Relaxed point defects in Rb2GaSb2 (Pnma)

Each is one defect in a periodic cell, named by the atoms that it adds and removes. Nearby atoms may have rearranged, and its site needn't be the most stable one. Unless it was free, the lattice is the bulk crystal's, which may come from another functional.

Rb in place of one Sb atom (Ga16Rb33Sb31, charge -1, atomic moments summing to 0.4 μB), relaxed in r2SCAN+rVV10:
80
Lattice="0 10.7085 -9.2291 0 10.7085 9.2291 15.4173 0 0" pbc="T T T"
Rb 4.208 10.814 -8.459
Rb 0.083 11.086 -7.148
Ga 2.726 7.979 -6.747
Rb 7.969 10.985 -6.609
Sb 5.268 7.962 -6.002
Ga 13.962 8.07 -5.509
Rb 11.791 11.125 -5.46
Sb 1.021 8.134 -4.776
Sb 9.812 8.03 -4.627
Sb 6.176 13.317 -4.381
Sb 14.352 13.379 -4.383
Ga 1.533 13.292 -4.139
Rb 3.649 10.534 -3.868
Rb 3.591 16.285 -3.752
Rb 3.481 5.803 -3.614
Sb 12.417 8.061 -3.46
Sb 10.065 13.392 -3.146
Rb 7.447 5.768 -2.599
Rb 7.578 10.441 -2.468
Rb 7.499 16.33 -2.533
Ga 12.613 13.398 -2.416
Ga 5.038 13.356 -2.1
Rb 15.199 16.277 -2.101
Ga 4.895 2.621 -2.02
Rb 15.113 5.791 -2.037
Rb 15.224 10.505 -2.048
Sb 2.392 13.379 -1.592
Sb 4.75 8.388 -1.267
Sb 2.368 2.604 -1.19
Sb 4.685 18.594 -1.205
Ga 9.087 2.684 -0.85
Rb 11.228 5.726 -0.929
Rb 11.298 10.373 -0.873
Rb 11.264 16.384 -0.886
Ga 9.089 13.39 -0.756
Sb 6.622 2.636 -0.055
Sb 2.112 8.168 -0.094
Sb 13.243 2.673 -0.017
Sb 6.632 13.385 0.026
Sb 2.068 18.654 -0.028
Sb 8.749 8.041 0.129
Sb 13.324 13.378 0.099
Sb 8.719 18.714 0.135
Rb 4.292 5.376 0.245
Ga 6.274 8.219 0.838
Rb 4.02 15.582 0.891
Ga 6.249 18.611 0.852
Rb 4.009 11.124 0.993
Sb 10.653 2.685 1.179
Sb 10.697 13.381 1.253
Sb 13 18.779 1.338
Sb 13 7.992 1.391
Rb 0.056 5.063 2.063
Ga 10.458 8.017 2.108
Rb 0.265 10.937 2.085
Rb 0.205 15.715 2.07
Ga 10.461 18.757 2.092
Ga 2.739 7.539 2.443
Rb 3.717 3.149 2.532
Rb 7.952 5.059 2.619
Rb 7.971 11.062 2.611
Rb 7.955 15.689 2.599
Sb 5.31 7.926 3.192
Sb 2.91 13.425 3.604
Rb 11.887 11.037 3.702
Rb 11.872 15.719 3.7
Rb 11.801 4.963 3.783
Ga 13.968 8.005 3.786
Sb 1.022 7.985 4.457
Sb 9.785 8.043 4.614
Sb 5.537 13.406 4.713
Sb 14.359 13.392 4.817
Rb 3.549 10.25 5.451
Ga 1.371 13.364 5.659
Sb 12.381 8.01 5.811
Sb 10.01 13.395 5.971
Rb 7.41 10.316 6.658
Ga 12.561 13.391 6.715
Rb 15.103 10.269 7.181
Rb 11.185 10.357 8.29

Rb in place of one Sb atom (Ga16Rb33Sb31, charge -3, atomic moments summing to 0.4 μB), relaxed in r2SCAN+rVV10:
80
Lattice="0 10.7085 -9.2291 0 10.7085 9.2291 15.4173 0 0" pbc="T T T"
Rb 4.236 10.778 -8.681
Rb 0.116 11.015 -7.131
Ga 2.736 8.409 -6.762
Rb 7.915 10.986 -6.6
Sb 5.31 8.012 -6.021
Ga 13.958 8.05 -5.462
Rb 11.803 11.111 -5.441
Sb 1.002 8.051 -4.773
Sb 9.772 8.038 -4.637
Sb 6.136 13.359 -4.369
Sb 14.363 13.375 -4.358
Ga 1.556 13.349 -4.086
Rb 3.597 10.512 -3.874
Rb 3.611 16.278 -3.823
Rb 3.51 5.827 -3.683
Sb 12.37 8.056 -3.433
Sb 10.065 13.385 -3.117
Rb 7.425 5.778 -2.583
Rb 7.536 10.446 -2.476
Rb 7.504 16.333 -2.517
Ga 12.618 13.389 -2.4
Rb 15.242 10.456 -2.066
Ga 5.013 13.372 -2.074
Rb 15.222 16.332 -2.136
Ga 4.896 2.657 -2.034
Rb 15.135 5.81 -2.015
Sb 2.381 13.395 -1.525
Sb 4.759 8.352 -1.286
Sb 4.71 18.525 -1.252
Sb 2.359 2.643 -1.231
Rb 11.241 5.713 -0.903
Rb 11.279 16.39 -0.859
Ga 9.095 2.681 -0.847
Rb 11.301 10.377 -0.847
Ga 9.069 13.385 -0.731
Sb 6.632 2.658 -0.068
Sb 2.12 8.154 -0.088
Sb 2.079 18.62 -0.068
Sb 13.253 2.666 -0.001
Sb 8.751 8.036 0.109
Sb 6.613 13.387 0.053
Sb 13.321 13.382 0.121
Sb 8.728 18.729 0.112
Rb 4.287 5.353 0.272
Ga 6.269 8.237 0.842
Ga 6.254 18.562 0.835
Rb 4.017 15.664 0.948
Rb 4 11.065 1
Sb 10.653 2.68 1.197
Sb 10.687 13.382 1.273
Sb 12.987 7.987 1.426
Sb 12.989 18.792 1.375
Rb 0.27 15.798 2.049
Rb 0.049 5.089 2.091
Ga 10.439 8.009 2.099
Rb 0.308 10.886 2.052
Ga 10.444 18.768 2.083
Rb 3.647 2.939 2.466
Ga 2.77 7.162 2.474
Rb 7.89 5.11 2.622
Rb 7.957 11.04 2.611
Rb 7.959 15.712 2.612
Sb 5.36 8.045 3.215
Sb 2.929 13.408 3.578
Rb 11.897 11.021 3.707
Rb 11.882 15.739 3.706
Rb 11.807 4.967 3.8
Ga 13.977 8.014 3.831
Sb 1.021 8.068 4.446
Sb 9.751 8.029 4.608
Sb 5.55 13.405 4.701
Sb 14.356 13.396 4.797
Rb 3.55 10.247 5.455
Ga 1.374 13.37 5.62
Sb 12.344 8.004 5.828
Sb 10.03 13.391 5.98
Rb 7.389 10.287 6.614
Ga 12.586 13.393 6.718
Rb 15.113 10.253 7.179
Rb 11.203 10.365 8.305

Ga in place of one Rb atom (Ga17Rb31Sb32, charge -2), relaxed in r2SCAN+rVV10:
80
Lattice="0 10.7085 -9.2291 0 10.7085 9.2291 15.4173 0 0" pbc="T T T"
Rb 3.886 11.076 -8.251
Ga 2.788 8.274 -6.607
Rb 8.024 11.093 -6.645
Ga 0.808 10.031 -6.341
Rb 12.233 11.141 -5.962
Sb 5.406 8.132 -5.878
Ga 14.196 8.389 -5.757
Sb 3.012 13.446 -5.648
Sb 1.043 7.493 -4.758
Sb 9.933 8.174 -4.735
Sb 5.595 13.458 -4.469
Sb 14.427 13.46 -4.446
Rb 3.704 5.662 -3.683
Sb 12.584 8.156 -3.659
Rb 3.441 10.316 -3.694
Ga 1.443 13.436 -3.62
Rb 3.454 16.46 -3.499
Sb 10.102 13.35 -3.35
Rb 7.426 5.772 -2.64
Rb 7.39 10.368 -2.648
Ga 12.642 13.388 -2.566
Rb 7.407 16.419 -2.554
Rb 15.171 10.323 -2.198
Ga 4.895 2.66 -2.066
Rb 15.082 5.697 -1.982
Ga 4.912 13.4 -1.972
Rb 15.053 16.464 -1.979
Sb 2.364 2.781 -1.321
Rb 11.205 5.842 -1.176
Sb 2.376 13.373 -1.222
Sb 4.683 8.03 -1.103
Rb 11.231 10.328 -1.087
Sb 4.774 18.753 -1.084
Ga 9.069 2.739 -1.026
Ga 9.144 13.365 -0.952
Rb 11.185 16.388 -1.049
Sb 6.647 2.65 -0.143
Sb 13.212 2.789 -0.102
Sb 13.299 13.347 -0.051
Sb 6.716 13.382 -0.077
Sb 2.159 18.538 0.041
Sb 2.085 8.018 0.079
Sb 8.685 8.064 0.101
Sb 8.744 18.763 0.085
Ga 6.246 8.034 0.938
Sb 10.606 2.807 1.025
Rb 4.179 4.989 1.014
Rb 4.192 11.05 0.995
Ga 6.323 18.813 0.962
Sb 10.695 13.368 1.105
Rb 4.237 15.764 1.12
Sb 13.047 18.608 1.136
Sb 13.019 8.01 1.25
Rb 0.323 15.677 1.937
Rb 0.302 4.854 2.026
Ga 10.48 8.022 2.007
Rb 0.264 11.042 2.003
Ga 10.568 18.721 1.973
Rb 7.958 5.019 2.576
Ga 2.745 8.021 2.592
Rb 8.004 11.059 2.584
Rb 8.08 15.76 2.582
Sb 5.297 8.02 3.337
Sb 2.975 13.317 3.501
Rb 11.887 4.979 3.612
Ga 13.956 8.001 3.647
Rb 11.895 11.06 3.61
Rb 12.07 15.824 3.558
Sb 0.961 8.029 4.503
Sb 9.801 8.026 4.515
Sb 5.589 13.3 4.656
Sb 14.38 13.338 4.723
Ga 1.398 13.404 5.532
Sb 12.402 8.046 5.692
Rb 3.414 10.325 5.679
Sb 10.042 13.446 5.813
Rb 7.376 10.332 6.647
Ga 12.583 13.444 6.613
Rb 15.161 10.412 7.842
Rb 11.215 10.399 8.194

Ga in place of one Rb atom (Ga17Rb31Sb32, charge -4), relaxed in r2SCAN+rVV10:
80
Lattice="0 10.7085 -9.2291 0 10.7085 9.2291 15.4173 0 0" pbc="T T T"
Rb 3.874 11.033 -8.286
Rb 7.942 11.042 -6.652
Ga 2.59 8.449 -6.538
Sb 5.331 8.079 -5.95
Rb 12.163 11.211 -5.836
Sb 3.141 13.531 -5.804
Ga 14.306 8.625 -5.675
Ga 0.897 10.283 -5.576
Sb 0.991 7.326 -4.699
Sb 9.918 8.191 -4.686
Sb 5.679 13.479 -4.5
Sb 14.399 13.658 -4.466
Ga 1.382 12.504 -4.042
Rb 3.73 5.666 -3.713
Rb 3.748 10.29 -3.716
Sb 12.58 8.169 -3.615
Rb 3.325 16.32 -3.55
Sb 10.074 13.433 -3.291
Rb 7.423 5.797 -2.668
Rb 7.452 10.446 -2.612
Ga 12.661 13.413 -2.601
Rb 7.387 16.409 -2.538
Ga 4.88 2.647 -2.071
Rb 15.152 10.24 -2.1
Ga 4.868 13.387 -2.026
Rb 15.191 16.331 -2.034
Rb 15.063 5.688 -1.91
Sb 2.313 13.166 -1.504
Sb 2.349 2.786 -1.337
Rb 11.178 5.856 -1.198
Ga 9.065 2.728 -1.071
Sb 4.705 8.019 -1.078
Rb 11.22 10.387 -1.093
Sb 4.71 18.68 -1.136
Rb 11.288 16.43 -0.988
Ga 9.116 13.447 -0.894
Sb 6.656 2.622 -0.169
Sb 13.194 2.797 -0.114
Sb 13.292 13.344 -0.05
Sb 6.665 13.393 -0.076
Sb 2.098 18.613 0.034
Sb 2.105 7.982 0.096
Sb 8.673 8.081 0.105
Sb 8.74 18.763 0.105
Rb 4.237 5.001 0.946
Rb 4.135 11.062 0.921
Ga 6.272 18.759 0.907
Sb 10.581 2.802 0.997
Ga 6.243 8.067 0.977
Rb 4.078 15.736 1.025
Sb 10.695 13.424 1.147
Sb 13.006 8.019 1.235
Sb 13.066 18.752 1.227
Rb 0.266 15.746 1.896
Rb 0.377 4.774 2.036
Ga 10.472 8.058 1.997
Rb 0.289 11.061 1.954
Ga 10.569 18.774 2.012
Rb 7.939 5.014 2.584
Ga 2.76 7.992 2.606
Rb 7.99 11.101 2.576
Rb 8.043 15.8 2.559
Sb 5.304 8.042 3.375
Sb 2.979 13.307 3.483
Rb 11.828 5.006 3.593
Ga 13.953 8.002 3.63
Rb 11.907 11.071 3.577
Rb 12.14 15.911 3.582
Sb 0.951 8.049 4.493
Sb 9.797 8.065 4.506
Sb 5.582 13.286 4.659
Sb 14.378 13.326 4.706
Ga 1.398 13.444 5.507
Sb 12.404 8.064 5.682
Rb 3.373 10.316 5.706
Sb 10.043 13.451 5.774
Rb 7.336 10.283 6.649
Ga 12.581 13.453 6.594
Rb 15.116 10.387 7.845
Rb 11.2 10.398 8.201

Ga in place of one Rb atom (Ga17Rb31Sb32, charge -1, atomic moments summing to 0.4 μB), relaxed in r2SCAN+rVV10:
80
Lattice="0 10.7085 -9.2291 0 10.7085 9.2291 15.4173 0 0" pbc="T T T"
Rb 3.945 11.096 -8.24
Ga 2.836 8.149 -6.598
Rb 8.033 11.111 -6.64
Ga 0.741 10.122 -6.476
Rb 12.197 11.149 -5.975
Sb 5.404 8.112 -5.859
Ga 14.123 8.274 -5.767
Sb 2.994 13.381 -5.645
Sb 1.038 7.727 -4.721
Sb 9.941 8.152 -4.743
Sb 5.591 13.416 -4.487
Sb 14.433 13.407 -4.459
Rb 3.632 5.672 -3.654
Sb 12.58 8.159 -3.667
Rb 3.462 10.332 -3.619
Ga 1.437 13.421 -3.607
Rb 3.488 16.437 -3.556
Sb 10.106 13.335 -3.362
Rb 7.41 5.761 -2.609
Rb 7.403 10.367 -2.62
Ga 12.641 13.38 -2.576
Rb 7.403 16.414 -2.57
Ga 4.896 2.686 -2.069
Rb 15.154 10.36 -2.093
Rb 15.105 5.688 -1.974
Ga 4.918 13.407 -1.984
Rb 15.074 16.444 -2.001
Sb 2.368 2.769 -1.317
Rb 11.208 5.839 -1.168
Sb 2.382 13.403 -1.214
Sb 4.697 8.019 -1.091
Rb 11.239 10.325 -1.075
Rb 11.177 16.387 -1.074
Sb 4.72 18.763 -1.054
Ga 9.065 2.74 -1.041
Ga 9.151 13.357 -0.965
Sb 6.648 2.642 -0.147
Sb 13.207 2.782 -0.109
Sb 6.723 13.389 -0.093
Sb 13.3 13.364 -0.062
Sb 2.095 8.017 0.084
Sb 8.701 8.064 0.111
Sb 2.13 18.593 0.113
Sb 8.731 18.758 0.087
Ga 6.263 8.03 0.946
Sb 10.599 2.807 1.01
Rb 4.179 4.975 1.036
Rb 4.196 11.058 1.002
Ga 6.312 18.802 0.968
Sb 10.698 13.376 1.092
Rb 4.261 15.726 1.102
Sb 13.056 18.633 1.113
Sb 13.029 8.01 1.255
Rb 0.301 4.836 2.027
Ga 10.492 8.022 2.021
Rb 0.268 11.043 2.035
Rb 0.324 15.66 1.988
Ga 10.56 18.734 1.964
Rb 7.964 5.014 2.574
Ga 2.754 8.016 2.597
Rb 8.012 11.066 2.581
Rb 8.081 15.727 2.599
Sb 5.307 8.023 3.34
Sb 2.966 13.344 3.5
Rb 12.028 15.779 3.54
Rb 11.905 4.971 3.608
Rb 11.896 11.067 3.606
Ga 13.973 8.003 3.65
Sb 0.978 8.025 4.514
Sb 9.816 8.023 4.53
Sb 5.579 13.343 4.652
Sb 14.38 13.354 4.721
Ga 1.396 13.398 5.538
Rb 3.447 10.34 5.645
Sb 12.422 8.041 5.696
Sb 10.039 13.448 5.8
Rb 7.368 10.341 6.635
Ga 12.576 13.448 6.609
Rb 15.163 10.444 7.734
Rb 11.19 10.408 8.166

Ga in place of one Rb atom (Ga17Rb31Sb32, charge -3, atomic moments summing to 0.4 μB), loosely relaxed in r2SCAN+rVV10:
80
Lattice="0 10.7085 -9.2291 0 10.7085 9.2291 15.4173 0 0" pbc="T T T"
Rb 3.91 11.013 -8.367
Rb 7.948 11.048 -6.664
Ga 2.633 8.448 -6.603
Sb 5.326 8.099 -5.956
Rb 12.188 11.248 -5.865
Sb 3.118 13.373 -5.801
Ga 14.258 8.561 -5.652
Ga 0.924 10.367 -5.706
Sb 1.038 7.501 -4.663
Sb 9.928 8.2 -4.699
Sb 5.646 13.427 -4.514
Sb 14.378 13.699 -4.444
Ga 1.344 12.627 -3.97
Rb 3.708 5.663 -3.723
Rb 3.673 10.231 -3.659
Sb 12.573 8.196 -3.621
Rb 3.302 16.262 -3.566
Sb 10.073 13.425 -3.307
Rb 7.422 5.781 -2.647
Rb 7.442 10.411 -2.616
Ga 12.644 13.437 -2.575
Rb 7.383 16.397 -2.568
Ga 4.882 2.663 -2.078
Rb 15.144 10.26 -2.055
Ga 4.861 13.359 -2.03
Rb 15.154 16.371 -1.993
Rb 15.092 5.683 -1.928
Sb 2.309 13.149 -1.464
Sb 2.351 2.79 -1.342
Rb 11.195 5.867 -1.193
Ga 9.061 2.739 -1.071
Sb 4.722 7.968 -1.06
Rb 11.226 10.394 -1.077
Sb 4.722 18.633 -1.149
Rb 11.276 16.445 -1.004
Ga 9.109 13.435 -0.917
Sb 6.651 2.624 -0.169
Sb 13.193 2.8 -0.122
Sb 6.662 13.368 -0.095
Sb 13.285 13.372 -0.03
Sb 2.109 18.58 0.012
Sb 2.117 7.962 0.104
Sb 8.686 8.085 0.107
Sb 8.743 18.761 0.105
Rb 4.155 11.032 0.948
Ga 6.274 18.742 0.904
Sb 10.58 2.82 0.991
Rb 4.216 4.964 0.996
Ga 6.262 8.024 0.993
Rb 4.098 15.717 1.007
Sb 10.673 13.426 1.134
Sb 13.023 8.024 1.242
Sb 13.094 18.783 1.229
Rb 0.347 4.794 2.024
Ga 10.486 8.065 2
Rb 0.293 11.06 1.982
Rb 0.293 15.781 1.984
Ga 10.575 18.804 2.003
Rb 7.951 5.006 2.583
Ga 2.767 7.982 2.615
Rb 7.994 11.094 2.578
Rb 8.024 15.781 2.557
Sb 5.31 8.003 3.388
Sb 2.976 13.303 3.484
Rb 11.818 5.03 3.598
Ga 13.968 8.005 3.638
Rb 11.913 11.091 3.569
Rb 12.084 15.876 3.555
Sb 0.966 8.028 4.507
Sb 9.811 8.075 4.51
Sb 5.581 13.291 4.652
Sb 14.373 13.366 4.7
Ga 1.393 13.421 5.508
Sb 12.418 8.082 5.687
Rb 3.396 10.313 5.696
Sb 10.038 13.459 5.773
Rb 7.346 10.292 6.641
Ga 12.575 13.463 6.59
Rb 15.133 10.41 7.826
Rb 11.192 10.414 8.191

Ga in place of one Sb atom (Ga17Rb32Sb31, charge +2), relaxed in r2SCAN+rVV10:
80
Lattice="0 10.7085 -9.2291 0 10.7085 9.2291 15.4173 0 0" pbc="T T T"
Rb 4.184 11.154 -8.083
Rb 0.157 10.977 -7.353
Rb 8.102 11.016 -6.779
Ga 2.812 8.067 -6.614
Sb 5.344 8.072 -5.814
Rb 11.862 11.026 -5.697
Ga 13.982 8.023 -5.612
Ga 3.316 13.383 -4.779
Sb 5.84 13.385 -4.758
Sb 9.835 7.996 -4.743
Sb 0.991 8.117 -4.746
Sb 14.329 13.385 -4.625
Rb 3.484 5.719 -3.58
Sb 12.425 8.018 -3.579
Ga 1.175 13.384 -3.599
Sb 10.039 13.386 -3.463
Rb 3.499 10.153 -3.363
Rb 3.497 16.614 -3.365
Rb 7.434 10.206 -2.689
Ga 12.558 13.385 -2.657
Rb 7.434 16.563 -2.69
Rb 7.408 5.684 -2.599
Ga 5.034 13.383 -2.253
Rb 15.104 5.713 -2.096
Ga 4.905 2.676 -2.032
Rb 15.029 10.237 -1.946
Rb 15.03 16.534 -1.948
Sb 2.47 13.385 -1.403
Sb 2.377 2.677 -1.234
Rb 11.202 5.728 -1.06
Rb 11.179 10.327 -1.085
Ga 9.114 13.384 -1.072
Rb 11.179 16.443 -1.086
Ga 9.125 2.673 -0.975
Sb 4.777 7.919 -1.001
Sb 4.773 18.853 -1.001
Sb 6.646 13.384 -0.272
Sb 13.264 13.386 -0.168
Sb 6.688 2.675 -0.129
Sb 13.288 2.676 -0.125
Sb 2.155 8.002 0.102
Sb 8.71 8.064 0.106
Sb 8.711 18.706 0.106
Sb 2.151 18.769 0.102
Ga 6.316 8.005 1.038
Sb 10.656 13.385 0.976
Ga 6.316 18.766 1.035
Sb 10.703 2.673 1.051
Rb 4.184 4.907 1.148
Rb 4.225 11.044 1.063
Rb 4.223 15.724 1.063
Sb 13.056 8.072 1.216
Sb 13.055 18.698 1.216
Rb 0.159 5.085 1.876
Ga 10.521 8.074 1.983
Ga 10.52 18.696 1.983
Rb 0.285 11.03 2.088
Rb 0.285 15.741 2.089
Rb 8.104 5.044 2.45
Ga 2.812 7.994 2.616
Rb 8.001 11.07 2.604
Rb 8.001 15.698 2.603
Sb 5.344 7.988 3.419
Rb 11.863 5.036 3.532
Sb 2.94 13.387 3.55
Ga 13.983 8.037 3.616
Rb 11.894 11.099 3.558
Rb 11.893 15.67 3.559
Sb 0.992 7.943 4.484
Sb 9.836 8.066 4.486
Sb 5.558 13.385 4.678
Sb 14.395 13.385 4.724
Sb 12.427 8.04 5.649
Rb 3.483 10.343 5.648
Ga 1.395 13.386 5.605
Sb 10.053 13.384 5.852
Rb 7.407 10.377 6.63
Ga 12.589 13.383 6.609
Rb 15.105 10.349 7.132
Rb 11.202 10.335 8.171

Ga in place of one Sb atom (Ga17Rb32Sb31, charge +1, atomic moments summing to 0.4 μB), relaxed in r2SCAN+rVV10:
80
Lattice="0 10.7085 -9.2291 0 10.7085 9.2291 15.4173 0 0" pbc="T T T"
Rb 4.187 11.136 -8.062
Rb 0.195 10.993 -7.243
Rb 8.076 11.019 -6.733
Ga 2.801 8.036 -6.63
Sb 5.335 8.032 -5.837
Rb 11.832 11.014 -5.66
Ga 13.98 8.004 -5.582
Ga 3.295 13.379 -5.022
Sb 0.998 8.034 -4.737
Sb 9.825 7.983 -4.721
Sb 5.851 13.388 -4.705
Sb 14.274 13.387 -4.654
Ga 1.238 13.397 -3.833
Rb 3.5 5.705 -3.585
Sb 12.42 8.006 -3.547
Rb 3.51 10.203 -3.456
Rb 3.509 16.563 -3.459
Sb 10.042 13.385 -3.417
Rb 7.414 5.688 -2.592
Rb 7.425 10.255 -2.647
Ga 12.576 13.385 -2.646
Rb 7.425 16.515 -2.647
Ga 5.018 13.387 -2.235
Rb 15.083 10.336 -2.062
Rb 15.082 16.436 -2.06
Ga 4.917 2.677 -2.034
Rb 15.113 5.714 -2.047
Sb 2.438 13.382 -1.534
Sb 2.391 2.676 -1.236
Rb 11.201 10.328 -1.057
Rb 11.201 16.439 -1.057
Rb 11.211 5.72 -1.021
Sb 4.754 7.933 -1.022
Ga 9.12 13.386 -1.017
Sb 4.754 18.836 -1.022
Ga 9.133 2.675 -0.943
Sb 6.658 13.384 -0.234
Sb 13.278 13.385 -0.152
Sb 6.687 2.677 -0.121
Sb 13.302 2.675 -0.094
Sb 2.133 8 0.09
Sb 8.713 8.046 0.109
Sb 8.713 18.722 0.109
Sb 2.133 18.768 0.09
Ga 6.303 8.016 1.012
Rb 4.174 11.069 0.982
Sb 10.676 13.387 1.026
Rb 4.174 15.699 0.981
Ga 6.302 18.755 1.012
Sb 10.713 2.673 1.081
Rb 4.187 4.924 1.167
Sb 13.047 8.064 1.246
Sb 13.047 18.707 1.247
Rb 0.194 5.068 1.985
Ga 10.507 8.07 2.003
Ga 10.507 18.699 2.003
Rb 0.269 11.04 2.055
Rb 0.269 15.729 2.056
Rb 8.076 5.043 2.496
Ga 2.8 8.025 2.599
Rb 7.991 11.076 2.571
Rb 7.99 15.693 2.57
Sb 5.335 8.028 3.392
Sb 2.964 13.384 3.547
Rb 11.831 5.049 3.569
Ga 13.98 8.058 3.646
Rb 11.892 11.102 3.584
Rb 11.891 15.666 3.583
Sb 0.998 8.027 4.492
Sb 9.824 8.077 4.508
Sb 5.58 13.384 4.681
Sb 14.404 13.385 4.739
Rb 3.499 10.356 5.643
Ga 1.412 13.384 5.601
Sb 12.42 8.053 5.68
Sb 10.063 13.385 5.885
Rb 7.414 10.373 6.637
Ga 12.605 13.384 6.636
Rb 15.113 10.347 7.182
Rb 11.211 10.339 8.207

Sb in place of one Rb atom (Ga16Rb31Sb33, charge +2), relaxed in r2SCAN+rVV10:
80
Lattice="0 10.7085 -9.2291 0 10.7085 9.2291 15.4173 0 0" pbc="T T T"
Rb 4.054 11.174 -8.294
Rb 8.046 11.088 -6.718
Ga 2.9 8.155 -6.612
Sb 0.708 11.093 -6.015
Rb 12.037 11.073 -5.985
Ga 13.943 8.07 -5.758
Sb 5.4 8.18 -5.829
Sb 2.836 13.298 -5.617
Sb 9.896 8.054 -4.77
Sb 0.951 8.466 -4.789
Sb 5.461 13.19 -4.591
Sb 14.476 13.246 -4.555
Sb 12.503 8.096 -3.659
Rb 3.473 5.815 -3.644
Sb 10.039 13.231 -3.527
Rb 3.503 16.396 -3.53
Ga 1.38 13.366 -3.447
Rb 3.552 10.268 -3.324
Ga 12.531 13.186 -2.698
Rb 7.369 16.49 -2.683
Rb 7.428 5.707 -2.6
Rb 7.425 10.225 -2.649
Ga 4.903 2.763 -2.115
Rb 15.089 5.724 -2.009
Ga 4.884 13.332 -2.033
Rb 15.063 16.562 -1.943
Rb 15.074 10.252 -1.749
Sb 2.381 2.821 -1.33
Rb 11.131 16.39 -1.213
Rb 11.197 5.783 -1.114
Rb 11.179 10.25 -1.076
Ga 9.143 13.318 -1.114
Sb 2.38 13.358 -1.121
Ga 9.082 2.699 -1.043
Sb 4.786 7.941 -0.996
Sb 4.669 18.75 -1.039
Sb 6.658 2.644 -0.193
Sb 13.277 13.327 -0.231
Sb 6.722 13.408 -0.218
Sb 13.229 2.744 -0.106
Sb 2.168 7.998 0.122
Sb 8.724 8.033 0.15
Sb 8.693 18.704 0.078
Sb 2.123 18.729 0.176
Sb 10.703 13.382 0.937
Sb 10.62 2.75 1.001
Ga 6.283 18.811 0.976
Rb 4.21 4.931 1.07
Ga 6.324 7.978 1.051
Rb 4.292 11.028 1.125
Rb 4.297 15.731 1.107
Sb 13.039 18.612 1.094
Sb 13.075 8.032 1.24
Rb 0.274 4.939 1.881
Rb 0.266 15.62 1.949
Ga 10.523 18.664 1.939
Ga 10.539 8.02 2.027
Rb 0.328 11.019 2.165
Rb 8.014 4.971 2.521
Ga 2.819 7.967 2.638
Rb 8.049 11.071 2.581
Rb 8.044 15.687 2.565
Sb 5.354 7.964 3.433
Rb 11.951 4.965 3.528
Sb 2.945 13.448 3.491
Rb 11.885 15.675 3.532
Ga 14.031 7.995 3.631
Rb 11.921 11.074 3.573
Sb 1.026 7.966 4.534
Sb 9.874 8.003 4.535
Sb 5.569 13.436 4.602
Sb 14.375 13.428 4.719
Ga 1.389 13.465 5.537
Rb 3.475 10.39 5.615
Sb 12.488 8.034 5.674
Sb 10.046 13.403 5.803
Rb 7.378 10.356 6.589
Ga 12.574 13.435 6.616
Rb 15.183 10.522 7.658
Rb 11.18 10.37 8.12

Sb in place of one Rb atom (Ga16Rb31Sb33, charge -2), loosely relaxed in r2SCAN+rVV10:
80
Lattice="0 10.7085 -9.2291 0 10.7085 9.2291 15.4173 0 0" pbc="T T T"
Rb 3.852 10.981 -8.224
Ga 2.842 7.858 -6.727
Rb 7.967 11.058 -6.682
Sb 5.396 7.956 -5.955
Rb 12.061 11.204 -5.799
Sb 3.148 13.511 -5.783
Ga 14.088 8.509 -5.61
Sb 0.534 10.551 -5.508
Sb 1.087 7.682 -4.804
Sb 9.869 8.152 -4.705
Sb 14.393 13.629 -4.553
Sb 5.692 13.446 -4.514
Ga 1.435 12.977 -3.879
Rb 3.623 10.296 -3.769
Rb 3.622 5.654 -3.63
Rb 3.443 16.35 -3.596
Sb 12.487 8.147 -3.536
Sb 10.102 13.411 -3.35
Rb 7.403 5.762 -2.648
Rb 7.45 10.399 -2.613
Ga 12.662 13.414 -2.629
Rb 7.467 16.379 -2.589
Ga 4.864 2.645 -2.073
Rb 15.185 16.346 -2.13
Rb 15.055 5.761 -2.02
Rb 15.101 10.343 -1.995
Ga 4.928 13.35 -2.044
Sb 2.364 13.22 -1.415
Sb 2.339 2.758 -1.308
Sb 4.801 18.659 -1.159
Ga 9.029 2.713 -1.054
Rb 11.142 5.827 -1.126
Sb 4.718 8.046 -1.118
Rb 11.208 10.39 -1.039
Rb 11.307 16.431 -1.021
Ga 9.172 13.409 -0.946
Sb 6.615 2.588 -0.155
Sb 13.167 2.843 -0.12
Sb 6.731 13.313 -0.119
Sb 13.336 13.371 -0.103
Sb 2.107 8.007 0.034
Sb 2.203 18.478 -0.035
Sb 8.684 8.085 0.1
Sb 8.779 18.752 0.075
Rb 4.222 5.017 0.934
Ga 6.252 8.058 0.945
Rb 4.206 15.573 0.948
Ga 6.339 18.709 0.888
Sb 10.561 2.776 1.001
Rb 4.161 11.06 0.98
Sb 10.745 13.417 1.097
Sb 13.018 8.038 1.234
Sb 13.039 18.744 1.243
Rb 0.209 15.747 1.925
Rb 0.36 4.848 1.951
Ga 10.482 8.072 2.001
Rb 0.271 11.058 2.047
Ga 10.54 18.774 2.011
Rb 7.939 5.029 2.548
Ga 2.75 7.996 2.551
Rb 8.014 11.081 2.59
Rb 8.058 15.706 2.555
Sb 5.29 8.04 3.332
Rb 11.832 5.028 3.541
Sb 2.927 13.354 3.501
Ga 13.966 7.997 3.628
Rb 11.926 11.084 3.617
Rb 11.991 15.874 3.584
Sb 0.979 8.009 4.461
Sb 9.824 8.056 4.514
Sb 5.542 13.308 4.649
Sb 14.359 13.465 4.699
Ga 1.362 13.404 5.546
Sb 12.433 8.055 5.686
Rb 3.367 10.319 5.688
Sb 10.011 13.453 5.79
Rb 7.362 10.314 6.615
Ga 12.555 13.488 6.591
Rb 11.229 10.415 8.15
Rb 15.224 10.518 8.476
